Relaxed crystal structures

TlCu2VS4 (P2), relaxed in r2SCAN:
{"group": "P2", "cell": {"a": 5.362, "b": 5.368, "c": 7.216, "beta": 112.2}, "sites": [["V", "1a", 0, 0, 0], ["Cu", "1a", 0, 0.4999, 0], ["Cu", "1c", 0.5, -0.0009, 0], ["S", "2e", 0.3317, 0.2321, 0.19], ["S", "2e", 0.8648, 0.7645, 0.1914], ["Tl", "1d", 0.5, 0.7726, 0.5]]}

Cu2InVS4 (P2), relaxed in r2SCAN:
{"group": "P2", "cell": {"a": 5.344, "b": 5.344, "c": 7.695, "beta": 116.37}, "sites": [["V", "1a", 0, 0, 0], ["Cu", "1a", 0, 0.4995, 0], ["Cu", "1c", 0.5, -0.0043, 0], ["S", "2e", 0.3558, 0.2307, 0.1864], ["S", "2e", 0.8901, 0.7651, 0.1881], ["In", "1d", 0.5, 0.8529, 0.5]]}

TlCu2VS4 (I-4), relaxed in r2SCAN:
{"group": "I-4", "cell": {"a": 5.393, "c": 14.698}, "sites": [["V", "2a", 0, 0, 0], ["Cu", "4f", 0, 0.5, 0.0027], ["S", "8g", 0.2373, 0.2306, 0.0857], ["Tl", "2c", 0, 0.5, 0.25]]}

TlCu2VS4 (P-42m), relaxed in r2SCAN:
{"group": "P-42m", "cell": {"a": 5.369, "c": 7.565}, "sites": [["V", "1a", 0, 0, 0], ["Cu", "2e", 0.5, 0, 0], ["S", "4n", 0.2342, 0.2342, 0.1679], ["Tl", "1c", 0, 0, 0.5]]}

CuVS2 (P63mc), relaxed in r2SCAN:
{"group": "P6_3mc", "cell": {"a": 3.316, "c": 12.898}, "sites": [["V", "2b", "1/3", "2/3", 0.25], ["Cu", "2b", "1/3", "2/3", 0.4704], ["S", "2b", "1/3", "2/3", 0.6397], ["S", "2b", "1/3", "2/3", 0.8667]]}

CuVS2 (P63mc), no spin, relaxed in r2SCAN:
{"group": "P6_3mc", "cell": {"a": 3.257, "c": 12.948}, "sites": [["V", "2b", "1/3", "2/3", 0.25], ["Cu", "2b", "1/3", "2/3", 0.4709], ["S", "2b", "1/3", "2/3", 0.6396], ["S", "2b", "1/3", "2/3", 0.8649]]}

Cu2AuVS4 (P-42m), relaxed in r2SCAN:
{"group": "P-42m", "cell": {"a": 5.428, "c": 5.72}, "sites": [["V", "1a", 0, 0, 0], ["Cu", "2e", 0.5, 0, 0], ["S", "4n", 0.2422, 0.2422, 0.2134], ["Au", "1c", 0, 0, 0.5]]}
